Relaxed point defects in Y3InTe2 (Immm)

Each is one defect in a periodic cell, named by the atoms that it adds and removes. Nearby atoms may have rearranged, and its site needn't be the most stable one. Unless it was free, the lattice is the bulk crystal's, which may come from another functional.

One interstitial H atom (HIn6Te12Y18), relaxed in r2SCAN+rVV10 with the lattice free:
37
Lattice="-6.351 -3.0855 6.7272 -6.351 3.0856 -6.7272 0 -6.1928 -13.4644" pbc="T T T"
Y -6.388 -3.102 -15.637
Y -12.665 -6.152 -13.442
Y -8.488 -6.185 -13.441
Y -4.311 -6.152 -13.442
In -8.488 -3.103 -13.449
In -4.285 -3.103 -13.449
Y -6.388 -3.103 -11.261
Te -2.137 -6.199 -11.209
Te -6.393 -0.01 -11.154
Te -10.589 -6.195 -11.144
Te -6.387 -6.195 -11.144
Te -8.488 -3.092 -8.962
Te -4.238 -3.096 -9.028
Y -8.488 -6.188 -8.866
Y -4.237 -6.188 -8.91
Y -8.488 -0.012 -8.853
Y -4.232 -0.008 -8.945
In -6.34 -6.189 -6.722
Y -10.662 -3.139 -6.73
Y -6.314 -3.139 -6.73
Y -2.137 -3.106 -6.73
H -8.488 -0.008 -6.717
In -6.257 -0.007 -6.717
Y -8.488 -6.189 -4.578
Y -8.488 0 -4.581
Y -4.237 -6.189 -4.534
Te -8.488 -3.085 -4.505
Y -4.232 -0.005 -4.489
Te -4.232 -3.095 -4.426
Te -6.387 -6.181 -2.301
Te -10.584 -0.003 -2.281
Te -6.393 -0.003 -2.281
Y -6.393 -3.093 -2.218
Te -2.137 -0.013 -2.202
In -8.488 -3.092 0.01
In -4.369 -3.092 0.01
Y -6.393 -3.091 2.238
